Relaxed structures from a DFT study of the FeB-type TiSi(010) / 7.7 F atoms per nm² / FeB-type TiSi(010) junction

They can include metastable forms and reference structures, such as a clean host or a free molecule. Learned potentials proposed many of the starting structures, and made any amorphous part.

The stack (F5Si56Ti56), relaxed in r2SCAN under constraints:
117
Lattice="8.1992 0 0 2.1266 7.9186 0 0 0 40" pbc="T T F"
Si 6.375 0.028 6.5
Si 1.396 1.174 6.5
Ti 4.126 1.55 6.5
Ti 7.446 2.566 6.5
Si 3.339 3.987 6.5
Si 6.559 5.133 6.5
Ti 9.289 5.51 6.5
Ti 4.41 6.526 6.5
Ti 0 0 8.316
Si 2.729 0.376 8.316
Si 5.95 1.522 8.316
Ti 1.843 2.943 8.316
Ti 5.163 3.959 8.316
Si 7.892 4.336 8.316
Si 2.914 5.482 8.316
Ti 7.005 6.903 8.316
Si 6.375 0.028 10.131
Si 1.396 1.174 10.131
Ti 4.126 1.55 10.131
Ti 7.446 2.566 10.131
Si 3.339 3.987 10.131
Si 6.559 5.133 10.131
Ti 9.289 5.51 10.131
Ti 4.41 6.526 10.131
Si 5.952 1.516 11.944
Si 7.889 4.336 11.942
Si 2.912 5.473 11.948
Si 2.721 0.378 11.95
Ti 1.841 2.945 11.96
Ti 5.169 3.954 11.951
Ti 7.009 6.913 11.953
Ti 2.133 7.913 11.956
Ti 7.437 2.566 13.748
Si 6.57 5.141 13.748
Si 6.402 0.044 13.767
Si 1.385 1.171 13.776
Ti 4.127 1.545 13.758
Si 3.342 3.985 13.763
Ti 9.28 5.512 13.751
Ti 4.401 6.514 13.757
Si 2.725 0.349 15.549
Si 5.984 1.529 15.587
Ti 1.864 2.952 15.604
Ti 5.188 3.974 15.561
Si 7.884 4.307 15.555
Si 2.886 5.462 15.571
Ti 7.04 6.916 15.553
Ti 8.19 0.001 15.673
Ti 4.064 1.634 17.24
Si 1.484 1.109 17.439
Si 6.688 5.11 17.363
Ti 9.24 5.514 17.424
Ti 4.406 6.55 17.388
Si 6.203 0.051 17.523
Ti 7.432 2.514 17.484
Si 3.431 4.162 17.479
Si 1.548 3.202 18.553
Si 2.308 7.411 18.712
F 5.985 2.944 18.98
F 5.561 6.822 18.97
F 3.978 1.345 19.186
Ti 7.653 4.096 19.892
Ti 2.667 5.156 19.919
Si 8.544 6.569 19.868
Ti 2.338 0.15 20.007
Ti 5.827 1.148 20.043
Si 8.441 1.602 19.962
F 3.941 3.679 20.27
F 6.011 4.996 20.527
Ti 1.634 2.67 21.822
Si 9.088 5.153 21.8
Ti 6.749 6.55 21.81
Ti 10.029 7.702 21.799
Si 3.865 1.146 21.874
Si 7.142 2.34 21.86
Ti 4.978 3.739 21.916
Si 4.023 6.385 21.86
Si 8.597 6.616 23.64
Ti 2.38 0.138 23.734
Ti 5.706 1.158 23.682
Si 8.435 1.524 23.665
Si 3.437 2.654 23.658
Ti 7.566 4.1 23.682
Ti 2.67 5.118 23.671
Si 5.375 5.51 23.684
Si 3.886 1.187 25.504
Si 7.106 2.327 25.49
Ti 1.629 2.703 25.483
Ti 4.947 3.711 25.472
Si 9.044 5.151 25.485
Si 4.053 6.282 25.505
Ti 6.79 6.664 25.481
Ti 10.1 7.674 25.476
Ti 2.384 0.134 27.308
Ti 5.704 1.15 27.308
Si 8.433 1.526 27.308
Si 3.455 2.673 27.308
Ti 7.547 4.093 27.308
Ti 2.668 5.11 27.308
Si 5.397 5.486 27.308
Si 8.618 6.632 27.308
Si 3.88 1.178 29.124
Si 7.1 2.324 29.124
Ti 1.631 2.7 29.124
Ti 4.951 3.717 29.124
Si 9.043 5.137 29.124
Si 4.064 6.284 29.124
Ti 6.793 6.66 29.124
Ti 10.114 7.676 29.124
Ti 2.384 0.134 30.939
Ti 5.704 1.15 30.939
Si 8.433 1.526 30.939
Si 3.455 2.673 30.939
Ti 7.547 4.093 30.939
Ti 2.668 5.11 30.939
Si 5.397 5.486 30.939
Si 8.618 6.632 30.939

The stack (F5Si56Ti56), relaxed in r2SCAN under constraints:
117
Lattice="8.1992 0 0 2.1266 7.9186 0 0 0 40" pbc="T T F"
Si 6.375 0.028 6.5
Si 1.396 1.174 6.5
Ti 4.126 1.55 6.5
Ti 7.446 2.566 6.5
Si 3.339 3.987 6.5
Si 6.559 5.133 6.5
Ti 9.289 5.51 6.5
Ti 4.41 6.526 6.5
Ti 0 0 8.316
Si 2.729 0.376 8.316
Si 5.95 1.522 8.316
Ti 1.843 2.943 8.316
Ti 5.163 3.959 8.316
Si 7.892 4.336 8.316
Si 2.914 5.482 8.316
Ti 7.005 6.903 8.316
Si 6.375 0.028 10.131
Si 1.396 1.174 10.131
Ti 4.126 1.55 10.131
Ti 7.446 2.566 10.131
Si 3.339 3.987 10.131
Si 6.559 5.133 10.131
Ti 9.289 5.51 10.131
Ti 4.41 6.526 10.131
Si 2.724 0.379 11.944
Si 5.95 1.518 11.942
Si 7.884 4.336 11.948
Ti 0.01 0 11.953
Ti 1.839 2.951 11.956
Ti 5.164 3.957 11.96
Si 2.913 5.472 11.95
Ti 7.002 6.909 11.951
Si 6.384 0.036 13.748
Ti 4.123 1.541 13.748
Si 1.419 1.196 13.767
Ti 7.445 2.558 13.751
Si 3.332 3.977 13.775
Si 6.557 5.137 13.763
Ti 9.275 5.504 13.756
Ti 4.405 6.528 13.758
Si 2.887 5.484 15.549
Ti 0.021 0.029 15.553
Si 2.744 0.406 15.586
Si 5.92 1.521 15.555
Ti 5.177 3.978 15.604
Si 7.867 4.314 15.571
Ti 7.026 6.922 15.561
Ti 1.84 2.934 15.672
Ti 4.475 6.444 17.241
Si 6.385 0.159 17.363
Ti 7.438 2.518 17.422
Si 3.297 4.088 17.439
Ti 9.31 5.5 17.387
Si 1.374 1.002 17.523
Ti 4.072 1.549 17.482
Si 6.752 5.177 17.479
Si 5.337 3.607 18.549
Si 1.396 3.252 18.714
F 4.107 0.038 18.977
F 9.872 6.546 18.97
F 4.171 6.435 19.187
Ti 5.654 1.353 19.89
Si 8.274 1.572 19.866
Ti 7.511 4.182 19.919
Ti 2.335 0.355 20.042
Si 3.451 2.762 19.96
Ti 2.591 5.162 20.008
F 6.412 5.794 20.271
F 8.223 7.453 20.526
Si 7.047 2.465 21.799
Ti 1.554 2.713 21.797
Ti 4.843 3.829 21.822
Ti 9.916 7.763 21.809
Si 3.825 1.316 21.859
Si 9.05 5.173 21.86
Si 3.948 6.379 21.874
Ti 6.742 6.781 21.916
Si 8.332 1.612 23.638
Ti 2.311 0.236 23.681
Ti 5.634 1.269 23.681
Si 3.373 2.776 23.664
Ti 7.474 4.195 23.67
Ti 2.59 5.206 23.734
Si 5.294 5.575 23.657
Si 8.555 6.705 23.683
Si 3.803 1.284 25.489
Si 7.033 2.423 25.484
Ti 1.545 2.789 25.475
Ti 4.872 3.816 25.482
Si 8.958 5.229 25.504
Si 3.993 6.389 25.503
Ti 6.707 6.758 25.471
Ti 10.037 7.773 25.48
Ti 2.303 0.235 27.307
Ti 5.623 1.251 27.307
Si 8.353 1.627 27.307
Si 3.374 2.773 27.307
Ti 7.466 4.194 27.307
Ti 2.587 5.21 27.307
Si 5.316 5.587 27.307
Si 8.537 6.733 27.307
Si 3.799 1.279 29.122
Si 7.02 2.425 29.122
Ti 1.55 2.801 29.122
Ti 4.87 3.817 29.122
Si 8.962 5.238 29.122
Si 3.983 6.384 29.122
Ti 6.713 6.761 29.122
Ti 10.033 7.777 29.122
Ti 2.303 0.235 30.938
Ti 5.623 1.251 30.938
Si 8.353 1.627 30.938
Si 3.374 2.773 30.938
Ti 7.466 4.194 30.938
Ti 2.587 5.21 30.938
Si 5.316 5.587 30.938
Si 8.537 6.733 30.938

The stack (F5Si55Ti55), relaxed in r2SCAN under constraints:
115
Lattice="8.1992 0 0 2.1266 7.9186 0 0 0 40" pbc="T T F"
Si 6.375 0.028 6.5
Si 1.396 1.174 6.5
Ti 4.126 1.55 6.5
Ti 7.446 2.566 6.5
Si 3.339 3.987 6.5
Si 6.559 5.133 6.5
Ti 9.289 5.51 6.5
Ti 4.41 6.526 6.5
Ti 0 0 8.316
Si 2.729 0.376 8.316
Si 5.95 1.522 8.316
Ti 1.843 2.943 8.316
Ti 5.163 3.959 8.316
Si 7.892 4.336 8.316
Si 2.914 5.482 8.316
Ti 7.005 6.903 8.316
Si 6.375 0.028 10.131
Si 1.396 1.174 10.131
Ti 4.126 1.55 10.131
Ti 7.446 2.566 10.131
Si 3.339 3.987 10.131
Si 6.559 5.133 10.131
Ti 9.289 5.51 10.131
Ti 4.41 6.526 10.131
Si 2.72 0.376 11.945
Si 7.88 4.322 11.947
Si 2.923 5.479 11.939
Ti 8.193 0 11.955
Si 5.952 1.522 11.955
Ti 1.849 2.958 11.956
Ti 5.167 3.964 11.953
Ti 7.002 6.907 11.964
Si 1.379 1.186 13.745
Ti 9.282 5.509 13.707
Si 6.368 0.044 13.785
Ti 4.112 1.547 13.752
Ti 7.426 2.58 13.806
Si 3.356 4.025 13.779
Si 6.588 5.125 13.773
Ti 4.402 6.517 13.755
Si 2.679 0.395 15.54
Ti 8.175 0.055 15.595
Si 5.861 1.546 15.616
Ti 1.902 2.918 15.573
Ti 5.18 4.083 15.61
Si 8.005 4.402 15.635
Si 2.749 5.467 15.625
Ti 6.979 6.906 15.586
F 6.014 5.58 16.962
Ti 4.343 6.536 17.218
Ti 4.006 1.362 17.447
Ti 7.424 2.515 17.351
Si 6.347 0.103 17.534
Si 1.415 1.243 17.464
Si 3.42 3.952 17.556
Si 9.292 4.104 17.87
F 6.227 3.451 18.629
F 5.693 7.297 18.645
F 3.28 6.821 18.86
Si 8.461 1.706 19.744
Si 3.519 2.708 19.728
Ti 5.858 1.405 19.841
Ti 7.68 4.239 19.829
Ti 2.608 5.196 19.818
Si 8.674 6.801 19.782
Ti 2.39 0.349 19.916
F 6 5.209 20.257
Ti 1.676 2.85 21.647
Ti 4.978 3.904 21.645
Ti 6.771 6.729 21.6
Si 3.966 1.326 21.66
Si 7.182 2.517 21.679
Si 9.085 5.343 21.685
Si 3.996 6.466 21.697
Ti 10.054 7.886 21.718
Ti 2.411 0.319 23.51
Ti 5.74 1.355 23.496
Si 8.462 1.718 23.504
Si 3.481 2.837 23.475
Ti 7.568 4.283 23.507
Ti 2.665 5.281 23.526
Si 5.385 5.664 23.48
Si 8.597 6.802 23.497
Si 3.902 1.367 25.312
Si 7.125 2.51 25.317
Ti 1.651 2.886 25.302
Ti 4.967 3.894 25.301
Si 9.048 5.326 25.321
Si 4.077 6.465 25.316
Ti 6.792 6.84 25.304
Ti 10.124 7.853 25.305
Ti 2.397 0.317 27.131
Ti 5.717 1.333 27.131
Si 8.447 1.709 27.131
Si 3.468 2.855 27.131
Ti 7.56 4.276 27.131
Ti 2.681 5.292 27.131
Si 5.41 5.668 27.131
Si 8.631 6.814 27.131
Si 3.893 1.361 28.947
Si 7.114 2.507 28.947
Ti 1.644 2.883 28.947
Ti 4.964 3.899 28.947
Si 9.056 5.32 28.947
Si 4.077 6.466 28.947
Ti 6.807 6.842 28.947
Ti 10.127 7.858 28.947
Ti 2.397 0.317 30.762
Ti 5.717 1.333 30.762
Si 8.447 1.709 30.762
Si 3.468 2.855 30.762
Ti 7.56 4.276 30.762
Ti 2.681 5.292 30.762
Si 5.41 5.668 30.762
Si 8.631 6.814 30.762

The stack (F5Si55Ti55), relaxed in r2SCAN under constraints:
115
Lattice="8.1992 0 0 2.1266 7.9186 0 0 0 40" pbc="T T F"
Si 6.375 0.028 6.5
Si 1.396 1.174 6.5
Ti 4.126 1.55 6.5
Ti 7.446 2.566 6.5
Si 3.339 3.987 6.5
Si 6.559 5.133 6.5
Ti 9.289 5.51 6.5
Ti 4.41 6.526 6.5
Ti 0 0 8.316
Si 2.729 0.376 8.316
Si 5.95 1.522 8.316
Ti 1.843 2.943 8.316
Ti 5.163 3.959 8.316
Si 7.892 4.336 8.316
Si 2.914 5.482 8.316
Ti 7.005 6.903 8.316
Si 6.375 0.028 10.131
Si 1.396 1.174 10.131
Ti 4.126 1.55 10.131
Ti 7.446 2.566 10.131
Si 3.339 3.987 10.131
Si 6.559 5.133 10.131
Ti 9.289 5.51 10.131
Ti 4.41 6.526 10.131
Si 7.874 4.325 11.938
Si 2.92 5.49 11.926
Ti 0.004 0.011 11.965
Si 2.727 0.386 11.951
Si 5.942 1.514 11.961
Ti 1.836 2.952 11.964
Ti 5.166 3.958 11.963
Ti 7.006 6.899 11.969
Si 3.324 4.016 13.749
Ti 9.276 5.508 13.701
Ti 4.434 6.516 13.725
Si 6.368 0.033 13.802
Si 1.42 1.18 13.79
Ti 4.118 1.535 13.793
Ti 7.438 2.566 13.771
Si 6.589 5.126 13.801
Si 2.802 5.542 15.499
Ti 8.195 0.083 15.609
Si 2.691 0.3 15.625
Si 5.937 1.541 15.646
Ti 1.977 2.897 15.643
Ti 5.09 3.973 15.561
Si 7.935 4.399 15.597
Ti 7.071 6.93 15.663
F 3.53 3.225 16.983
F 5.384 4.867 17.265
Ti 7.536 2.543 17.411
Ti 4.044 1.372 17.462
Ti 4.244 6.426 17.459
Si 6.512 0.126 17.572
Si 1.388 1.006 17.64
F 2.731 5.348 18.199
F 8.501 4.167 18.255
F 6.252 3.265 18.748
Si 6.741 7.102 18.785
Ti 2.549 0.37 19.942
Ti 5.832 1.444 19.862
Si 8.513 1.682 19.892
Si 3.513 2.808 19.923
Si 8.878 6.902 19.902
Ti 7.621 4.418 19.975
Si 5.331 5.703 20.001
Ti 2.792 5.369 20.107
Ti 6.883 6.944 21.749
Ti 8.059 0.02 21.829
Si 3.988 1.476 21.785
Si 7.194 2.589 21.761
Ti 1.683 2.959 21.772
Ti 5.009 3.975 21.838
Si 9.095 5.415 21.804
Si 4.166 6.609 21.845
Ti 2.47 0.426 23.637
Ti 5.791 1.438 23.618
Si 8.5 1.806 23.613
Si 3.511 2.939 23.619
Ti 7.631 4.365 23.621
Ti 2.747 5.39 23.613
Si 5.495 5.769 23.619
Si 8.681 6.903 23.623
Ti 8.067 0.034 25.428
Si 3.963 1.467 25.432
Si 7.181 2.601 25.433
Ti 1.698 2.982 25.429
Ti 5.029 3.993 25.426
Si 9.117 5.422 25.434
Si 4.147 6.561 25.431
Ti 6.867 6.948 25.433
Ti 2.46 0.415 27.248
Ti 5.78 1.431 27.248
Si 8.51 1.807 27.248
Si 3.531 2.953 27.248
Ti 7.623 4.374 27.248
Ti 2.744 5.39 27.248
Si 5.473 5.767 27.248
Si 8.694 6.913 27.248
Ti 8.064 0.038 29.064
Si 3.956 1.459 29.064
Si 7.177 2.605 29.064
Ti 1.707 2.981 29.064
Ti 5.027 3.997 29.064
Si 9.119 5.418 29.064
Si 4.14 6.564 29.064
Ti 6.87 6.941 29.064
Ti 2.46 0.415 30.88
Ti 5.78 1.431 30.88
Si 8.51 1.807 30.88
Si 3.531 2.953 30.88
Ti 7.623 4.374 30.88
Ti 2.744 5.39 30.88
Si 5.473 5.767 30.88
Si 8.694 6.913 30.88

The stack (F5Si55Ti55), relaxed in r2SCAN under constraints:
115
Lattice="8.1992 0 0 2.1266 7.9186 0 0 0 40" pbc="T T F"
Si 6.375 0.028 6.5
Si 1.396 1.174 6.5
Ti 4.126 1.55 6.5
Ti 7.446 2.566 6.5
Si 3.339 3.987 6.5
Si 6.559 5.133 6.5
Ti 9.289 5.51 6.5
Ti 4.41 6.526 6.5
Ti 0 0 8.316
Si 2.729 0.376 8.316
Si 5.95 1.522 8.316
Ti 1.843 2.943 8.316
Ti 5.163 3.959 8.316
Si 7.892 4.336 8.316
Si 2.914 5.482 8.316
Ti 7.005 6.903 8.316
Si 6.375 0.028 10.131
Si 1.396 1.174 10.131
Ti 4.126 1.55 10.131
Ti 7.446 2.566 10.131
Si 3.339 3.987 10.131
Si 6.559 5.133 10.131
Ti 9.289 5.51 10.131
Ti 4.41 6.526 10.131
Ti 0.009 -0.001 11.949
Si 5.954 1.52 11.945
Ti 1.837 2.947 11.945
Si 7.88 4.329 11.946
Ti 7.005 6.91 11.949
Si 2.727 0.377 11.953
Ti 5.164 3.958 11.951
Si 2.916 5.475 11.951
Ti 9.272 5.499 13.736
Si 6.388 0.034 13.753
Si 1.421 1.19 13.768
Ti 4.138 1.546 13.758
Ti 7.441 2.561 13.766
Si 3.327 3.968 13.762
Si 6.572 5.142 13.758
Ti 4.4 6.523 13.781
Ti 2.162 7.909 15.533
Si 2.765 0.432 15.614
Si 5.96 1.501 15.594
Ti 1.832 2.93 15.632
Ti 5.174 3.989 15.556
Si 7.869 4.326 15.604
Si 2.828 5.445 15.551
Ti 7.035 6.92 15.575
Ti 4.37 6.496 17.22
Si 6.518 0 17.418
Si 3.392 4.084 17.408
Si 6.671 5.154 17.439
Si 1.318 1.035 17.515
Ti 4.229 1.555 17.509
Ti 7.317 2.566 17.503
Ti 9.293 5.435 17.508
F 5.585 2.457 18.659
Si 1.712 3.102 18.84
F 4.133 0.33 19.083
F 4.43 6.503 19.164
Si 9.024 6.906 19.699
Si 8.178 1.635 19.786
Ti 7.848 4.397 19.891
Ti 2.366 0.531 19.971
F 4.378 4.029 19.999
Ti 2.867 5.311 19.952
F 6.264 5.457 20.391
Si 3.954 1.539 21.736
Si 7.123 2.605 21.688
Ti 1.665 2.949 21.656
Si 9.2 5.47 21.725
Ti 6.863 6.913 21.686
Ti 8.024 0.067 21.773
Ti 5.04 4.141 21.792
Si 4.127 6.705 21.844
Si 8.471 1.886 23.539
Si 3.494 2.985 23.533
Si 8.657 6.962 23.548
Ti 5.754 1.502 23.573
Ti 7.649 4.435 23.564
Ti 2.754 5.445 23.591
Si 5.491 5.866 23.596
Ti 2.433 0.501 23.653
Ti 8.041 0.103 25.366
Si 3.948 1.539 25.401
Si 7.17 2.674 25.382
Ti 1.689 3.043 25.374
Ti 5.012 4.055 25.36
Si 9.108 5.492 25.385
Si 4.124 6.627 25.407
Ti 6.858 7.021 25.392
Ti 2.448 0.482 27.205
Ti 5.768 1.498 27.205
Si 8.497 1.874 27.205
Si 3.519 3.02 27.205
Ti 7.611 4.441 27.205
Ti 2.732 5.457 27.205
Si 5.461 5.834 27.205
Si 8.682 6.98 27.205
Ti 8.051 0.105 29.02
Si 3.944 1.526 29.02
Si 7.164 2.672 29.02
Ti 1.695 3.048 29.02
Ti 5.015 4.064 29.02
Si 9.107 5.485 29.02
Si 4.128 6.631 29.02
Ti 6.857 7.008 29.02
Ti 2.448 0.482 30.836
Ti 5.768 1.498 30.836
Si 8.497 1.874 30.836
Si 3.519 3.02 30.836
Ti 7.611 4.441 30.836
Ti 2.732 5.457 30.836
Si 5.461 5.834 30.836
Si 8.682 6.98 30.836

The stack (F5Si56Ti56), relaxed in r2SCAN under constraints:
117
Lattice="8.1992 0 0 2.1266 7.9186 0 0 0 40" pbc="T T F"
Si 6.375 0.028 6.5
Si 1.396 1.174 6.5
Ti 4.126 1.55 6.5
Ti 7.446 2.566 6.5
Si 3.339 3.987 6.5
Si 6.559 5.133 6.5
Ti 9.289 5.51 6.5
Ti 4.41 6.526 6.5
Ti 0 0 8.316
Si 2.729 0.376 8.316
Si 5.95 1.522 8.316
Ti 1.843 2.943 8.316
Ti 5.163 3.959 8.316
Si 7.892 4.336 8.316
Si 2.914 5.482 8.316
Ti 7.005 6.903 8.316
Si 6.375 0.028 10.131
Si 1.396 1.174 10.131
Ti 4.126 1.55 10.131
Ti 7.446 2.566 10.131
Si 3.339 3.987 10.131
Si 6.559 5.133 10.131
Ti 9.289 5.51 10.131
Ti 4.41 6.526 10.131
Si 2.728 0.389 11.945
Si 5.95 1.519 11.945
Si 7.894 4.332 11.946
Si 2.896 5.463 11.945
Ti 0.014 0 11.965
Ti 1.841 2.941 11.95
Ti 5.162 3.957 11.961
Ti 7.013 6.911 11.958
Ti 4.392 6.511 13.697
Si 6.402 0.057 13.775
Si 1.413 1.183 13.788
Ti 4.131 1.542 13.761
Ti 7.443 2.555 13.752
Si 3.323 3.981 13.776
Si 6.578 5.133 13.751
Ti 9.282 5.501 13.783
Ti 7.038 6.929 15.541
Ti 8.18 0 15.645
Si 2.694 0.322 15.572
Si 5.924 1.54 15.617
Ti 5.185 4.017 15.569
Si 7.883 4.279 15.583
Si 2.95 5.487 15.589
Ti 1.884 2.929 15.686
F 5.799 5.757 16.709
Ti 4.014 1.438 17.42
Ti 7.524 2.508 17.405
Si 1.412 1.024 17.515
Si 3.429 4.075 17.512
Ti 9.165 5.453 17.459
Si 6.338 0.151 17.552
Si 3.147 6.659 17.895
F 7.384 5.469 18.421
Ti 5.286 5.458 18.556
Si 1.571 3.161 18.666
F 6.257 3.509 18.673
F 5.866 7.378 18.651
Si 8.381 1.52 19.811
Si 3.73 2.755 19.784
Ti 2.432 0.323 19.911
Ti 7.871 4.193 19.937
Ti 2.708 5.199 19.911
Si 8.983 6.906 19.861
Ti 5.867 1.327 19.955
F 6.183 5.22 20.424
Ti 1.752 2.837 21.609
Si 3.984 1.307 21.708
Ti 5.04 3.858 21.742
Si 4.156 6.452 21.673
Ti 6.932 6.8 21.741
Si 7.245 2.481 21.752
Si 9.191 5.363 21.764
Ti 10.241 7.861 21.818
Ti 5.812 1.341 23.544
Si 3.536 2.814 23.53
Si 5.497 5.657 23.526
Ti 2.5 0.288 23.554
Si 8.568 1.72 23.561
Ti 7.674 4.274 23.561
Ti 2.794 5.284 23.555
Si 8.723 6.807 23.573
Ti 5.059 3.881 25.34
Si 3.991 1.353 25.364
Si 7.218 2.495 25.368
Ti 1.743 2.876 25.361
Si 9.162 5.313 25.372
Si 4.184 6.451 25.365
Ti 6.898 6.827 25.355
Ti 10.234 7.847 25.361
Ti 2.498 0.305 27.182
Ti 5.818 1.321 27.182
Si 8.548 1.697 27.182
Si 3.569 2.843 27.182
Ti 7.661 4.264 27.182
Ti 2.782 5.28 27.182
Si 5.511 5.656 27.182
Si 8.732 6.802 27.182
Si 3.994 1.349 28.998
Si 7.214 2.495 28.998
Ti 1.745 2.871 28.998
Ti 5.065 3.887 28.998
Si 9.157 5.308 28.998
Si 4.178 6.454 28.998
Ti 6.908 6.83 28.998
Ti 10.228 7.846 28.998
Ti 2.498 0.305 30.813
Ti 5.818 1.321 30.813
Si 8.548 1.697 30.813
Si 3.569 2.843 30.813
Ti 7.661 4.264 30.813
Ti 2.782 5.28 30.813
Si 5.511 5.656 30.813
Si 8.732 6.802 30.813

The stack (F5Si55Ti55), relaxed in r2SCAN under constraints:
115
Lattice="8.1992 0 0 2.1266 7.9186 0 0 0 40" pbc="T T F"
Si 6.375 0.028 6.5
Si 1.396 1.174 6.5
Ti 4.126 1.55 6.5
Ti 7.446 2.566 6.5
Si 3.339 3.987 6.5
Si 6.559 5.133 6.5
Ti 9.289 5.51 6.5
Ti 4.41 6.526 6.5
Ti 0 0 8.316
Si 2.729 0.376 8.316
Si 5.95 1.522 8.316
Ti 1.843 2.943 8.316
Ti 5.163 3.959 8.316
Si 7.892 4.336 8.316
Si 2.914 5.482 8.316
Ti 7.005 6.903 8.316
Si 6.375 0.028 10.131
Si 1.396 1.174 10.131
Ti 4.126 1.55 10.131
Ti 7.446 2.566 10.131
Si 3.339 3.987 10.131
Si 6.559 5.133 10.131
Ti 9.289 5.51 10.131
Ti 4.41 6.526 10.131
Si 2.721 0.384 11.944
Si 5.953 1.515 11.949
Si 7.874 4.323 11.949
Si 2.921 5.486 11.931
Ti 0.003 0.005 11.96
Ti 1.841 2.958 11.961
Ti 5.163 3.955 11.962
Ti 7 6.901 11.962
Ti 4.118 1.561 13.738
Ti 9.285 5.513 13.699
Ti 4.422 6.525 13.74
Si 6.365 0.02 13.773
Si 1.403 1.209 13.771
Ti 7.415 2.561 13.782
Si 3.326 4.024 13.769
Si 6.594 5.112 13.798
Si 2.721 0.393 15.546
Ti 8.206 0.037 15.56
Si 5.914 1.473 15.596
Ti 5.096 3.953 15.584
Si 8.013 4.366 15.648
Si 2.8 5.516 15.562
Ti 7.011 6.9 15.614
Ti 1.994 2.915 15.684
F 3.577 3.29 17.01
Ti 4.458 6.463 17.205
Ti 7.331 2.438 17.431
Si 6.643 4.979 17.415
Ti 4.098 1.428 17.481
Si 8.608 7.854 17.533
Si 1.373 0.992 17.567
F 5.502 2.646 18.511
F 1.299 4.167 18.586
F 3.652 5.448 18.597
Si 6.57 7.024 18.693
Si 8.37 1.569 19.803
Ti 7.845 4.166 19.802
Ti 2.392 0.174 19.905
Ti 5.691 1.153 19.897
Si 8.732 6.694 19.857
Si 3.288 2.542 19.99
Ti 2.458 5.008 20.032
F 6 4.754 20.313
Ti 6.675 6.575 21.591
Si 7.068 2.319 21.723
Ti 4.873 3.709 21.734
Si 3.987 6.293 21.689
Si 3.834 1.163 21.784
Ti 1.527 2.653 21.827
Si 8.923 5.145 21.816
Ti 10.036 7.695 21.77
Si 5.31 5.494 23.532
Ti 2.291 0.127 23.589
Ti 5.632 1.176 23.584
Si 8.325 1.517 23.596
Si 3.37 2.66 23.591
Ti 7.461 4.082 23.617
Ti 2.588 5.116 23.574
Si 8.487 6.642 23.567
Si 3.796 1.174 25.394
Si 7.012 2.313 25.406
Ti 1.536 2.696 25.393
Ti 4.87 3.711 25.379
Si 8.957 5.146 25.392
Si 3.987 6.27 25.387
Ti 6.696 6.65 25.386
Ti 10.029 7.661 25.386
Ti 2.296 0.126 27.21
Ti 5.617 1.142 27.21
Si 8.346 1.518 27.21
Si 3.368 2.665 27.21
Ti 7.459 4.085 27.21
Ti 2.58 5.102 27.21
Si 5.31 5.478 27.21
Si 8.531 6.624 27.21
Si 3.792 1.17 29.026
Si 7.013 2.316 29.026
Ti 1.543 2.693 29.026
Ti 4.864 3.709 29.026
Si 8.955 5.13 29.026
Si 3.977 6.276 29.026
Ti 6.706 6.652 29.026
Ti 10.027 7.668 29.026
Ti 2.296 0.126 30.841
Ti 5.617 1.142 30.841
Si 8.346 1.518 30.841
Si 3.368 2.665 30.841
Ti 7.459 4.085 30.841
Ti 2.58 5.102 30.841
Si 5.31 5.478 30.841
Si 8.531 6.624 30.841
